Relaxed structures from a DFT study of gaseous SH(OMe); name: hydrido(methoxo)sulfur

They can include metastable forms and fragments. An ion may have rearranged or come apart. Learned potentials proposed many of the starting structures.

The neutral form of SH(OMe) (1 C, 4 H, 1 O and 1 S atoms, singlet), relaxed in ωB97X-D3(BJ):
7
pbc="F F F"
S -0.964 -0.517 1.44
H -1.331 0.772 1.583
C 0.522 -0.025 -0.616
O -0.741 -0.533 -0.192
H 0.596 1.048 -0.411
H 0.575 -0.198 -1.692
H 1.342 -0.546 -0.112

The cation of SH(OMe) (1 C, 4 H, 1 O and 1 S atoms, charge +1, doublet), relaxed in ωB97X-D3(BJ):
7
pbc="F F F"
S 1.13 0.126 1.266
H 2.45 0.098 0.965
C -0.825 -0.046 -0.452
O 0.637 -0.017 -0.204
H -1.012 0.787 -1.127
H -1.369 0.055 0.487
H -1.012 -1.003 -0.934

The anion of SH(OMe) (1 C, 4 H, 1 O and 1 S atoms, charge -1, doublet), relaxed in ωB97X-D3(BJ):
7
pbc="F F F"
S -0.635 0.112 1.987
H -1.959 0.002 1.841
C 0.542 -0.022 -0.762
O -0.774 -0.046 -0.367
H 1.08 0.902 -0.462
H 0.607 -0.078 -1.868
H 1.139 -0.871 -0.369

The neutral form of S(OMe) (1 C, 3 H, 1 O and 1 S atoms, doublet), relaxed in ωB97X-D3(BJ):
6
pbc="F F F"
S -1.687 1.263 -0.07
C 0.386 -0.283 0.066
O -0.578 0.343 -0.794
H 1.048 -0.856 -0.583
H 0.95 0.478 0.609
H -0.119 -0.944 0.773

The cation of S(OMe) (1 C, 3 H, 1 O and 1 S atoms, charge +1, triplet), relaxed in ωB97X-D3(BJ):
6
pbc="F F F"
S -1.768 1.294 -0.1
C 0.445 -0.319 0.089
O -0.658 0.419 -0.635
H 0.988 -0.804 -0.716
H 1.036 0.435 0.605
H -0.042 -1.025 0.758

The anion of S(OMe) (1 C, 3 H, 1 O and 1 S atoms, charge -1, singlet), relaxed in ωB97X-D3(BJ):
6
pbc="F F F"
S -1.707 1.29 -0.011
C 0.369 -0.275 0.036
O -0.529 0.318 -0.846
H 1.082 -0.872 -0.554
H 0.927 0.476 0.619
H -0.141 -0.936 0.756
